Relaxed structures from a DFT study of interstitial H in amorphous Ga-Zn oxide (Ga:Zn = 5:1)

They can include metastable forms and reference structures, such as a clean host or a free molecule. Learned potentials proposed many of the starting structures, and made any amorphous part.

A periodic cell (Ga60HO102Zn12, charge -1), relaxed in r2SCAN:
175
Lattice="12.7802 0 0 0 12.7802 0 0 0 12.7802" pbc="T T T"
O 9.987 12.519 0.07
O 0.687 2.691 0.21
Ga 9.257 10.755 0.23
Ga 5.07 8.303 0.428
O 0.268 9.885 0.391
Ga 0.51 8.041 0.487
O 5.792 12.731 0.509
H 4.573 4.05 0.583
O 10.867 4.486 0.588
Zn 8.271 7.233 0.612
Ga 1.24 11.373 0.642
O 2.975 1.354 0.659
O 6.909 4.301 0.659
Ga 11.768 2.846 0.832
Ga 3.988 12.634 0.807
O 2.298 4.903 0.936
O 4.437 6.648 0.889
O 9.461 9.077 0.934
O 8.459 1.618 1.094
Zn 2.235 3.069 1.511
Ga 5.617 5.346 1.495
O 2.028 7.837 1.481
O 11.984 7.282 1.587
O 8.242 11.691 1.746
Ga 7.585 3.051 1.842
O 11.263 1.401 1.903
Ga 9.683 0.288 1.97
Ga 6.741 0.136 2.08
Ga 2.981 6.162 2.056
O 5.129 9.217 2.058
Ga 11.333 5.517 2.211
O 9.602 6.512 2.228
Ga 10.435 8.207 2.167
O 1.165 12.279 2.238
O 6.953 6.527 2.257
O 12.302 3.871 2.475
O 10.916 11.647 2.548
O 6.299 1.927 2.638
O 3.951 12.126 2.571
Ga 12.313 0.064 2.796
O 4.418 5.166 2.917
O 8.669 4.007 2.992
Ga 4.217 10.405 3.128
Ga 1.688 8.368 3.214
Zn 6.204 8.061 3.325
O 2.124 2.37 3.407
Ga 8.245 5.807 3.443
Zn 2.52 0.332 3.544
Zn 7.921 10.718 3.503
O 9.119 0.994 3.664
O 2.219 6.654 3.717
O 2.574 9.864 3.71
O 6.616 12.142 3.764
Zn 9.791 2.748 3.913
Ga 0.187 2.903 3.893
O 10.509 8.913 3.878
O 7.792 8.915 3.962
O 11.546 6.01 4.092
Ga 10.838 10.761 4.194
O 12.546 1.159 4.253
O 0.309 8.821 4.268
Ga 5.684 1.958 4.402
Ga 5.017 5.343 4.656
O 5.055 7.275 4.707
O 4.651 3.406 4.77
O 6.858 5.125 4.816
O 4.986 10.216 4.826
O 12.378 11.432 4.831
Ga 11.869 7.666 4.93
O 4.519 0.612 4.963
Ga 2.799 3.276 4.991
O 11.167 3.366 5.046
O 1.04 4.101 5.043
O 9.259 11.225 4.973
O 8.91 6.653 5.056
Zn 1.282 10.424 5.183
Ga 8.602 0.298 5.32
Ga 8.975 8.532 5.367
Ga 5.615 11.896 5.442
O 1.895 12.486 5.388
O 7.198 1.931 5.472
Ga 2.051 6.431 5.527
Ga 12.183 4.97 5.581
Ga 4.461 8.631 5.782
Ga 0.058 0.187 5.886
O 3.382 5.168 5.942
O 0.305 6.559 6.073
O 2.694 8.04 6.219
Ga 7.895 5.711 6.26
O 10.769 8.287 6.309
O 7.256 12.187 6.365
Ga 3.227 0.402 6.516
O 9.919 1.01 6.462
O 2.8 2.237 6.51
O 0.001 1.859 6.838
Ga 11.047 2.627 6.804
O 8.067 9.19 6.903
Ga 7.13 2.939 6.977
O 8.529 4.192 7.074
O 4.554 12.011 7.093
O 1.164 10.139 7.184
O 11.635 4.429 7.312
O 4.979 8.999 7.419
O 11.922 12.209 7.415
Ga 7.966 10.941 7.49
O 5.691 4.016 7.567
O 7.085 6.726 7.559
Ga 3.874 4.513 7.654
Ga 1.934 8.591 7.829
Ga 1.434 2.202 7.975
O 2.103 0.427 8.128
Ga 11.335 8.067 8.059
Ga 6.588 8.547 8.101
Ga 10.419 0.266 8.222
Ga 12.59 10.772 8.282
O 7.685 2.12 8.517
O 2.446 3.764 8.5
O 0.344 7.812 8.526
O 10.448 2.217 8.567
O 9.252 11.618 8.641
Ga 6.223 5.553 8.713
O 4.439 5.948 8.687
O 6.66 10.519 8.763
Ga 5.102 11.508 8.784
O 10.466 6.679 8.878
O 11.173 9.696 8.909
Ga 11.591 5.231 8.965
Zn 8.908 3.63 9.073
O 2.717 8.046 9.397
O 3.515 10.932 9.64
Ga 2.118 12.166 9.63
O 0.507 2.614 9.719
O 5.373 0.288 9.797
O 7.585 5.084 9.837
O 5.97 7.905 9.822
O 8.491 8.732 9.826
Ga 6.772 1.466 9.906
O 0.393 5.415 9.859
O 0.693 11.025 9.899
O 11.291 0.366 9.989
Zn 8.856 6.838 10.039
Ga 9.589 10.271 9.993
Ga 11.505 2.29 10.14
Ga 1.265 7.066 10.141
Ga 1.695 4.135 10.18
O 10.627 4.192 10.186
Ga 4.225 7.074 10.268
O 2.599 0.68 10.821
Zn 4.109 1.889 10.773
O 5.816 2.75 10.831
O 2.669 5.95 10.929
O 7.953 0.638 11.04
Ga 6.95 9.144 10.972
Zn 12.571 9.737 11.123
O 2.859 3.325 11.347
O 5.237 5.498 11.328
Ga 3.847 10.222 11.315
O 5.645 10.485 11.385
O 10.846 10.602 11.394
Ga 6.701 4.284 11.454
O 0.289 7.891 11.461
O 8.222 10.624 11.486
O 8.492 3.38 11.573
Zn 6.74 12.03 11.681
Ga 11.413 12.416 11.652
O 3.893 8.453 11.764
O 10.892 2.082 11.942
Ga 9.833 4.667 11.873
O 9.104 6.322 11.883
Ga 9.048 1.624 12.106
Ga 1.571 1.361 12.162
Ga 3.622 4.856 12.235
O 0.35 12.638 12.336
O 6.799 8.21 12.594
O 3.014 11.225 12.728

A periodic cell (Ga60HO102Zn12, charge -1), relaxed in HSE06:
175
Lattice="12.7802 0 0 0 12.7802 0 0 0 12.7802" pbc="T T T"
O 9.997 12.506 0.081
O 0.688 2.668 0.212
Ga 9.259 10.756 0.243
Ga 5.074 8.312 0.433
O 0.281 9.871 0.381
Ga 0.504 8.028 0.481
O 5.79 12.718 0.535
O 2.983 1.344 0.646
H 4.559 4.051 0.573
O 10.883 4.492 0.577
Zn 8.281 7.257 0.6
Ga 1.241 11.357 0.639
O 6.882 4.287 0.672
Ga 11.771 2.851 0.826
Ga 3.989 12.626 0.822
O 2.301 4.907 0.929
O 4.439 6.665 0.9
O 9.472 9.083 0.95
O 8.475 1.632 1.098
Zn 2.252 3.068 1.492
Ga 5.618 5.364 1.491
O 2.009 7.821 1.485
O 11.978 7.278 1.582
Ga 7.575 3.045 1.846
O 8.246 11.702 1.752
O 11.264 1.402 1.888
Ga 9.68 0.296 1.973
Ga 2.981 6.158 2.049
Ga 6.737 0.124 2.101
O 5.127 9.226 2.062
Ga 11.335 5.516 2.209
O 9.609 6.508 2.234
Ga 10.437 8.199 2.178
O 1.151 12.272 2.224
O 6.96 6.534 2.252
O 12.288 3.865 2.476
O 10.917 11.659 2.562
O 3.929 12.114 2.577
O 6.312 1.911 2.655
Ga 12.308 0.077 2.772
O 4.423 5.169 2.905
O 8.648 4.008 2.997
Ga 4.212 10.4 3.139
Ga 1.688 8.355 3.214
Zn 6.206 8.065 3.328
O 2.117 2.368 3.396
Ga 8.241 5.809 3.439
Zn 2.497 0.325 3.542
Zn 7.933 10.718 3.515
O 9.114 0.996 3.671
O 2.231 6.649 3.716
O 2.57 9.85 3.707
O 6.595 12.109 3.759
Zn 9.762 2.761 3.936
Ga 0.184 2.894 3.883
O 10.513 8.915 3.879
O 7.794 8.915 3.978
O 11.546 6 4.094
O 12.555 1.147 4.24
Ga 10.847 10.759 4.194
O 0.308 8.799 4.264
Ga 5.682 1.962 4.413
Ga 5.006 5.345 4.645
O 4.636 3.408 4.748
O 5.046 7.276 4.7
O 6.843 5.136 4.814
O 4.967 10.217 4.837
Ga 11.872 7.65 4.933
O 12.376 11.415 4.857
O 4.529 0.61 4.97
Ga 2.792 3.261 4.981
O 1.038 4.085 5.032
O 9.272 11.23 4.968
O 11.166 3.355 5.051
O 8.895 6.647 5.056
Zn 1.276 10.408 5.183
Ga 8.62 0.289 5.327
Ga 8.974 8.52 5.374
Ga 5.616 11.893 5.447
O 1.896 12.48 5.389
O 7.184 1.934 5.49
Ga 2.059 6.43 5.522
Ga 12.189 4.957 5.577
Ga 4.457 8.625 5.78
Ga 0.061 0.178 5.88
O 3.383 5.169 5.944
O 0.314 6.542 6.06
O 2.694 8.034 6.223
Ga 7.875 5.711 6.255
O 10.768 8.262 6.308
O 7.268 12.174 6.352
Ga 3.229 0.396 6.51
O 9.923 1.005 6.47
O 2.796 2.225 6.495
O 0.008 1.849 6.826
Ga 11.064 2.618 6.807
O 8.073 9.189 6.91
Ga 7.122 2.94 6.991
O 8.508 4.2 7.073
O 4.562 12.021 7.097
O 1.158 10.124 7.186
O 11.64 4.426 7.31
O 4.984 8.98 7.41
O 11.933 12.216 7.426
Ga 7.966 10.938 7.492
O 5.685 4.019 7.572
O 7.082 6.725 7.562
Ga 3.875 4.527 7.656
Ga 1.929 8.581 7.828
Ga 1.44 2.194 7.958
O 2.11 0.427 8.122
Ga 11.342 8.061 8.056
Ga 6.583 8.549 8.1
Ga 10.425 0.261 8.223
Ga 12.592 10.769 8.278
O 7.676 2.138 8.536
O 2.454 3.752 8.488
O 0.347 7.795 8.52
O 10.453 2.212 8.561
O 9.257 11.612 8.639
Ga 6.226 5.551 8.714
O 4.447 5.945 8.699
O 6.651 10.529 8.747
Ga 5.106 11.534 8.792
O 10.482 6.675 8.882
O 11.177 9.692 8.893
Ga 11.603 5.225 8.963
Zn 8.905 3.646 9.063
O 2.714 8.051 9.394
Ga 2.116 12.173 9.626
O 0.492 2.621 9.688
O 3.522 10.956 9.65
O 5.365 0.32 9.783
O 7.579 5.088 9.843
O 5.971 7.922 9.822
O 8.493 8.744 9.839
Ga 6.766 1.481 9.922
O 0.406 5.409 9.857
O 0.698 11.027 9.888
O 11.281 0.37 9.997
Zn 8.871 6.849 10.04
Ga 9.595 10.271 9.992
Ga 11.5 2.287 10.133
Ga 1.274 7.061 10.143
Ga 1.685 4.112 10.158
O 10.626 4.193 10.179
Ga 4.226 7.089 10.268
O 2.569 0.7 10.808
Zn 4.097 1.902 10.774
O 5.814 2.759 10.845
O 2.685 5.98 10.931
Ga 6.948 9.158 10.971
O 7.946 0.66 11.059
Zn 12.58 9.734 11.119
O 2.859 3.351 11.329
O 5.245 5.513 11.34
Ga 3.863 10.241 11.316
O 5.656 10.511 11.363
O 10.853 10.6 11.379
Ga 6.693 4.29 11.461
O 0.293 7.884 11.457
O 8.232 10.628 11.499
O 8.491 3.403 11.594
Zn 6.763 12.035 11.714
Ga 11.404 12.409 11.65
O 3.914 8.479 11.765
O 10.886 2.092 11.935
Ga 9.841 4.675 11.87
O 9.118 6.329 11.882
Ga 9.045 1.651 12.111
Ga 1.561 1.325 12.182
Ga 3.619 4.87 12.219
O 0.343 12.617 12.336
O 6.799 8.234 12.595
O 3.014 11.236 12.724

A periodic cell (Ga60HO102Zn12, charge -1), relaxed in r2SCAN:
175
Lattice="12.7802 0 0 0 12.7802 0 0 0 12.7802" pbc="T T T"
H 5.916 2.146 0.025
O 9.939 12.517 0.058
O 0.674 2.713 0.164
Ga 9.233 10.748 0.245
Ga 5.069 8.495 0.414
O 0.276 9.884 0.379
Ga 0.51 8.038 0.455
O 2.969 1.407 0.639
O 10.795 4.428 0.604
Zn 8.249 7.33 0.563
O 5.779 12.549 0.588
Ga 1.213 11.382 0.659
Ga 11.746 2.828 0.821
O 2.493 4.861 0.918
O 9.457 9.068 0.936
Ga 3.985 12.702 0.859
O 7.111 4.278 1.029
O 4.518 6.909 1.069
O 8.469 1.582 1.166
Ga 5.77 5.521 1.359
O 2.014 7.784 1.444
Zn 2.192 3.06 1.522
O 11.997 7.259 1.544
O 8.248 11.655 1.777
O 11.259 1.401 1.924
Ga 9.679 0.274 1.973
Ga 3.106 6.182 2.045
O 5.23 9.428 2.028
Ga 6.736 0.07 2.124
Ga 7.675 2.967 2.121
Ga 10.456 8.175 2.14
Ga 11.334 5.484 2.208
O 9.669 6.478 2.248
O 7.074 6.671 2.202
O 1.142 12.33 2.219
O 12.37 3.879 2.446
O 10.904 11.628 2.51
O 3.911 12.21 2.622
O 6.308 1.834 2.713
Ga 12.29 0.048 2.84
O 4.548 5.086 2.754
Ga 4.218 10.476 3.136
O 8.813 3.974 3.166
Ga 1.712 8.33 3.175
Zn 6.205 8.119 3.255
O 2.119 2.401 3.412
Ga 8.296 5.799 3.407
Zn 7.929 10.69 3.528
Zn 2.461 0.368 3.557
O 2.553 9.88 3.596
O 9.138 0.966 3.686
O 2.269 6.609 3.675
O 6.589 12.065 3.795
Ga 0.21 2.949 3.913
O 10.517 8.899 3.85
Zn 9.929 2.66 3.973
O 7.777 8.909 4.019
O 11.604 6.001 4.095
O 0.325 8.811 4.212
Ga 10.81 10.744 4.158
O 12.554 1.197 4.251
Ga 5.647 1.917 4.436
Ga 5.054 5.327 4.525
O 5.014 7.262 4.57
O 4.649 3.413 4.731
O 6.878 5.139 4.716
O 12.36 11.476 4.73
O 4.931 10.196 4.845
Ga 11.884 7.671 4.902
O 4.52 0.574 5.016
Ga 2.819 3.291 5.006
O 9.268 11.219 4.995
O 11.258 3.397 5.078
O 1.093 4.155 5.063
O 8.94 6.637 5.05
Zn 1.262 10.439 5.08
Ga 8.586 0.29 5.338
Ga 8.986 8.495 5.373
O 1.866 12.465 5.373
O 7.184 1.879 5.458
Ga 2.07 6.37 5.482
Ga 5.614 11.849 5.478
Ga 12.205 5.007 5.628
Ga 4.457 8.572 5.73
Ga 0.029 0.191 5.866
O 3.439 5.187 5.979
O 0.343 6.592 6.069
O 2.665 8.039 6.112
Ga 7.882 5.685 6.205
O 10.787 8.287 6.29
O 9.915 1.044 6.449
O 7.255 12.16 6.385
Ga 3.223 0.342 6.503
O 2.789 2.183 6.46
O 12.759 1.857 6.818
Ga 11.05 2.672 6.831
Ga 7.176 2.919 6.933
O 8.575 4.157 6.95
O 8.092 9.152 6.92
O 1.064 10.13 7.084
O 4.521 11.924 7.098
O 11.678 4.457 7.371
O 4.949 8.822 7.397
O 11.875 12.211 7.368
O 5.739 4.017 7.501
O 6.989 6.679 7.465
Ga 7.973 10.907 7.493
Ga 3.941 4.549 7.698
Ga 1.83 8.576 7.674
Ga 1.443 2.184 7.879
Ga 11.32 8.064 8.048
Ga 6.596 8.487 8.037
O 2.08 0.413 8.087
Ga 10.383 0.289 8.201
Ga 12.554 10.786 8.243
O 7.758 2.074 8.441
O 2.454 3.745 8.44
O 0.327 7.787 8.498
O 10.421 2.258 8.563
O 9.237 11.625 8.639
Ga 6.347 5.436 8.733
O 6.624 10.472 8.709
Ga 5.1 11.513 8.809
O 4.557 5.813 8.935
O 10.507 6.696 8.925
O 11.163 9.7 8.887
Zn 8.9 3.663 9.029
Ga 11.586 5.235 9.05
O 2.674 8.126 9.241
O 0.438 2.568 9.631
O 3.474 10.989 9.639
Ga 2.076 12.205 9.614
O 5.323 0.359 9.69
O 7.849 5.188 9.67
Ga 6.735 1.526 9.796
O 5.962 7.946 9.814
O 8.499 8.758 9.828
O 0.455 5.422 9.9
O 0.666 11.049 9.852
O 11.254 0.374 9.958
Ga 9.605 10.284 9.99
Ga 1.569 3.985 10.069
Zn 8.861 6.853 10.052
Ga 1.287 7.109 10.101
Ga 4.174 7.393 10.066
Ga 11.437 2.301 10.151
O 10.64 4.178 10.28
O 5.707 2.961 10.366
Zn 4.071 1.955 10.547
O 2.548 0.774 10.763
Ga 6.947 9.236 10.908
O 7.853 0.725 11.035
O 2.841 6.266 10.955
Zn 12.577 9.773 11.109
O 2.827 3.43 11.247
O 5.647 10.619 11.226
Ga 3.845 10.392 11.339
O 0.311 7.925 11.419
O 10.853 10.623 11.385
O 8.224 10.672 11.48
Ga 11.37 12.458 11.642
O 8.373 3.334 11.654
O 3.902 8.623 11.732
Zn 6.758 12.09 11.715
Ga 9.666 4.67 11.931
O 9.16 6.397 11.923
O 10.872 2.006 11.953
Ga 6.418 3.462 12.111
Ga 3.441 4.964 12.102
Ga 1.547 1.327 12.182
Ga 9.003 1.609 12.155
O 5.249 4.948 12.322
O 0.33 12.63 12.314
O 6.772 8.322 12.533
O 2.991 11.329 12.746

A periodic cell (Ga60HO102Zn12, charge -1), relaxed in HSE06:
175
Lattice="12.7802 0 0 0 12.7802 0 0 0 12.7802" pbc="T T T"
H 5.957 2.133 0.038
O 9.952 12.505 0.068
O 0.672 2.699 0.161
Ga 9.23 10.755 0.259
Ga 5.069 8.492 0.419
O 0.29 9.874 0.364
Ga 0.499 8.029 0.45
O 2.968 1.395 0.633
O 10.808 4.436 0.594
Zn 8.249 7.344 0.551
Ga 1.215 11.373 0.647
O 5.773 12.554 0.601
Ga 11.747 2.832 0.817
O 2.499 4.857 0.915
Ga 3.981 12.693 0.868
O 7.091 4.277 1.045
O 9.461 9.077 0.95
O 4.51 6.909 1.061
O 8.5 1.603 1.168
Ga 5.76 5.524 1.364
O 1.992 7.767 1.449
Zn 2.188 3.054 1.511
O 11.985 7.258 1.54
O 8.251 11.674 1.782
O 11.277 1.387 1.896
Ga 9.683 0.289 1.98
Ga 3.099 6.181 2.038
O 5.216 9.42 2.034
Ga 6.724 0.054 2.139
Ga 7.669 2.961 2.114
Ga 10.451 8.17 2.147
Ga 11.333 5.484 2.206
O 7.071 6.675 2.196
O 1.132 12.308 2.21
O 9.67 6.474 2.256
O 12.355 3.872 2.446
O 10.902 11.639 2.528
O 3.894 12.193 2.622
O 6.329 1.817 2.729
Ga 12.289 0.055 2.815
O 4.542 5.103 2.756
Ga 4.214 10.468 3.147
O 8.782 3.98 3.171
Ga 1.709 8.321 3.175
Zn 6.207 8.12 3.263
O 2.105 2.39 3.401
Ga 8.284 5.805 3.403
Zn 7.944 10.695 3.537
Zn 2.44 0.356 3.551
O 2.553 9.862 3.603
O 9.138 0.973 3.699
O 2.278 6.609 3.676
O 6.566 12.031 3.787
Ga 0.191 2.933 3.906
O 10.521 8.9 3.85
Zn 9.853 2.693 4.05
O 7.78 8.913 4.027
O 11.599 5.991 4.099
O 12.558 1.178 4.241
O 0.323 8.788 4.211
Ga 10.824 10.739 4.16
Ga 5.646 1.926 4.444
Ga 5.039 5.334 4.524
O 5.01 7.268 4.578
O 4.63 3.414 4.708
O 6.858 5.154 4.717
O 12.363 11.454 4.757
Ga 11.882 7.656 4.903
O 4.915 10.2 4.856
O 4.531 0.575 5.016
Ga 2.806 3.273 4.99
O 1.086 4.132 5.049
O 8.921 6.636 5.047
O 9.283 11.22 4.991
O 11.257 3.382 5.087
Zn 1.259 10.421 5.085
Ga 8.609 0.276 5.345
Ga 8.982 8.488 5.378
O 1.871 12.46 5.374
O 7.172 1.886 5.475
Ga 2.078 6.377 5.48
Ga 5.616 11.85 5.478
Ga 12.216 4.993 5.622
Ga 4.452 8.575 5.733
Ga 0.036 0.178 5.859
O 3.435 5.188 5.978
O 0.351 6.575 6.056
O 2.667 8.034 6.125
Ga 7.86 5.691 6.199
O 10.784 8.264 6.288
O 2.792 2.178 6.448
O 7.269 12.149 6.368
Ga 3.228 0.341 6.495
O 9.919 1.039 6.458
O 12.776 1.845 6.807
Ga 11.081 2.66 6.84
Ga 7.166 2.925 6.944
O 8.552 4.168 6.942
O 8.094 9.154 6.923
O 1.065 10.12 7.092
O 4.535 11.943 7.1
O 11.687 4.453 7.368
O 4.95 8.825 7.393
O 11.889 12.219 7.379
O 5.73 4.023 7.507
O 6.981 6.688 7.459
Ga 7.975 10.907 7.494
Ga 3.937 4.561 7.695
Ga 1.829 8.571 7.68
Ga 1.455 2.176 7.868
Ga 11.329 8.06 8.043
Ga 6.59 8.496 8.034
O 2.096 0.416 8.085
Ga 10.393 0.284 8.204
Ga 12.558 10.785 8.241
O 2.464 3.732 8.433
O 7.75 2.099 8.457
O 0.333 7.772 8.492
O 10.429 2.252 8.556
O 9.245 11.618 8.635
Ga 6.344 5.448 8.723
O 6.62 10.483 8.694
Ga 5.106 11.532 8.811
O 4.556 5.823 8.928
O 10.524 6.694 8.924
O 11.169 9.696 8.873
Zn 8.902 3.684 9.013
Ga 11.6 5.233 9.045
O 2.67 8.129 9.246
O 0.429 2.572 9.611
O 3.485 11.009 9.646
Ga 2.079 12.209 9.609
O 5.331 0.376 9.685
O 7.845 5.206 9.654
Ga 6.738 1.538 9.812
O 5.959 7.962 9.81
O 8.498 8.77 9.838
O 0.676 11.049 9.842
O 0.468 5.416 9.892
O 11.247 0.379 9.966
Zn 8.874 6.86 10.049
Ga 9.609 10.284 9.99
Ga 11.435 2.3 10.146
Ga 1.567 3.971 10.053
Ga 1.293 7.103 10.105
Ga 4.175 7.405 10.061
O 10.64 4.181 10.267
O 5.708 2.96 10.389
Zn 4.067 1.958 10.553
O 2.529 0.785 10.755
Ga 6.946 9.247 10.909
O 7.858 0.742 11.047
O 2.854 6.283 10.96
Zn 12.584 9.77 11.103
O 2.825 3.446 11.235
O 5.659 10.638 11.212
Ga 3.862 10.404 11.337
O 0.312 7.915 11.416
O 10.86 10.623 11.368
O 8.231 10.675 11.494
Ga 11.364 12.451 11.641
O 8.375 3.357 11.667
O 3.919 8.643 11.732
Zn 6.773 12.097 11.733
O 10.864 2.019 11.944
Ga 9.68 4.678 11.925
O 9.165 6.399 11.92
Ga 6.421 3.469 12.122
Ga 3.438 4.97 12.097
Ga 1.541 1.309 12.189
Ga 9.004 1.635 12.158
O 5.239 4.936 12.339
O 0.327 12.619 12.31
O 6.767 8.334 12.53
O 2.993 11.334 12.736

A periodic cell (Ga60HO102Zn12, charge -1), relaxed in r2SCAN:
175
Lattice="12.7802 0 0 0 12.7802 0 0 0 12.7802" pbc="T T T"
O 9.996 12.532 0.072
O 0.807 2.789 0.201
H 4.73 3.052 0.346
Ga 9.325 10.741 0.262
O 4.506 6.376 0.405
Ga 4.983 8.158 0.35
O 0.355 9.832 0.414
Ga 0.509 7.976 0.485
O 4.302 3.874 0.622
O 10.943 4.476 0.584
Zn 8.218 7.212 0.616
O 5.841 12.756 0.56
O 3.025 1.371 0.709
O 6.894 4.276 0.665
Ga 1.272 11.34 0.709
Ga 11.855 2.836 0.851
O 9.457 9.055 0.948
Ga 4.041 12.66 0.868
O 8.467 1.592 1.13
Zn 2.381 3.286 1.49
Ga 5.571 5.326 1.49
O 1.997 7.556 1.462
O 11.954 7.249 1.58
O 8.276 11.685 1.759
O 11.344 1.346 1.869
Ga 7.608 3.06 1.851
Ga 9.729 0.296 2
O 5.004 9.036 2.013
Ga 6.818 0.178 2.112
Ga 11.3 5.489 2.242
Ga 2.568 5.663 2.152
O 6.937 6.515 2.237
Ga 10.414 8.165 2.174
O 9.578 6.479 2.267
O 1.194 12.269 2.277
O 12.257 3.84 2.515
O 10.914 11.614 2.522
O 6.306 1.951 2.648
O 3.977 12.061 2.592
Ga 12.332 0.008 2.855
O 4.397 5.472 2.883
O 8.639 4.016 3.036
Ga 4.182 10.309 3.073
Ga 1.7 8.238 3.169
Zn 6.16 8.025 3.32
O 2.108 2.339 3.417
Ga 8.195 5.811 3.49
Zn 7.914 10.694 3.489
Zn 2.572 0.344 3.553
O 2.522 9.794 3.6
O 9.126 1.003 3.686
O 2.125 6.559 3.788
O 6.661 12.163 3.782
Ga 0.222 2.87 3.88
O 10.476 8.887 3.882
Zn 9.718 2.776 4.017
O 7.753 8.9 3.954
O 11.521 5.995 4.116
O 0.297 8.77 4.199
Ga 10.805 10.73 4.171
O 12.492 1.161 4.277
Ga 5.648 2.003 4.401
O 4.588 3.467 4.618
Ga 4.954 5.418 4.641
O 12.357 11.443 4.747
O 5.077 7.324 4.79
O 4.941 10.215 4.789
O 4.494 0.624 4.924
O 6.783 5.148 4.855
Ga 11.857 7.656 4.935
Ga 2.776 3.27 4.983
O 9.245 11.209 4.97
O 11.123 3.379 5.096
O 1.015 4.071 5.072
O 8.83 6.647 5.118
Zn 1.238 10.396 5.068
Ga 8.574 0.276 5.323
Ga 8.94 8.519 5.365
Ga 5.597 11.9 5.396
O 1.871 12.441 5.375
O 7.116 1.954 5.514
Ga 12.161 4.952 5.602
Ga 2.014 6.419 5.583
Ga 4.439 8.671 5.822
Ga 0.041 0.164 5.877
O 3.38 5.183 5.944
O 0.265 6.553 6.107
O 2.656 8.064 6.208
Ga 7.782 5.728 6.34
O 10.745 8.29 6.309
O 7.232 12.175 6.363
Ga 3.204 0.364 6.495
O 9.866 1.013 6.481
O 2.801 2.195 6.468
O 12.761 1.83 6.83
Ga 11.044 2.615 6.815
O 8.041 9.182 6.91
Ga 7.05 2.954 7.035
O 8.487 4.167 7.01
O 4.524 11.963 7.037
O 1.004 10.14 7.093
O 11.666 4.415 7.36
O 11.856 12.201 7.376
O 4.964 9.01 7.464
Ga 7.945 10.939 7.5
O 5.644 4.019 7.747
Ga 3.876 4.639 7.684
O 7.065 6.686 7.738
Ga 1.773 8.62 7.733
Ga 1.446 2.211 7.888
O 2.096 0.431 8.115
Ga 11.284 8.06 8.06
Ga 6.591 8.53 8.104
Ga 10.375 0.265 8.22
Ga 12.534 10.802 8.288
O 2.374 3.843 8.37
O 7.676 2.118 8.542
O 0.288 7.747 8.505
O 10.432 2.225 8.575
O 4.408 6.136 8.612
O 9.241 11.599 8.655
O 6.642 10.552 8.769
Ga 5.089 11.548 8.751
Zn 8.968 3.641 8.947
O 10.48 6.659 8.914
O 11.158 9.684 8.933
Ga 11.648 5.244 8.997
Ga 6.163 5.547 9.029
O 2.568 8.305 9.343
O 5.296 0.413 9.632
O 0.502 2.592 9.641
O 3.522 11.036 9.68
Ga 2.094 12.229 9.653
O 7.803 5 9.81
O 5.916 8.002 9.849
Ga 6.801 1.407 9.926
O 0.455 5.426 9.93
O 8.474 8.721 9.851
O 0.679 11.057 9.883
O 11.299 0.357 9.968
Zn 8.856 6.808 10.045
Ga 4.098 7.478 9.997
Ga 9.597 10.258 10.021
Ga 11.514 2.288 10.135
Ga 1.643 4.036 10.08
Ga 1.261 7.117 10.131
O 10.738 4.172 10.231
Zn 4.127 1.896 10.675
O 2.536 0.787 10.828
O 5.559 5.255 10.909
O 2.836 6.24 10.859
O 8.024 0.598 11.035
Ga 6.951 9.192 11.005
O 5.915 2.57 11.068
O 3.024 3.531 11.128
Zn 12.611 9.763 11.152
Ga 3.9 10.379 11.364
O 5.698 10.6 11.367
O 10.879 10.619 11.426
Ga 6.928 4.109 11.468
O 0.253 7.888 11.454
O 8.27 10.605 11.528
O 8.641 3.324 11.69
O 3.858 8.603 11.72
Ga 11.437 12.455 11.657
Ga 3.937 5.062 11.816
Zn 6.859 12.038 11.81
Ga 9.92 4.689 11.875
O 9.117 6.31 11.915
O 11.005 2.001 11.96
Ga 9.131 1.548 12.149
Ga 1.585 1.297 12.301
O 0.369 12.608 12.392
O 6.757 8.218 12.591
O 3.032 11.309 12.76
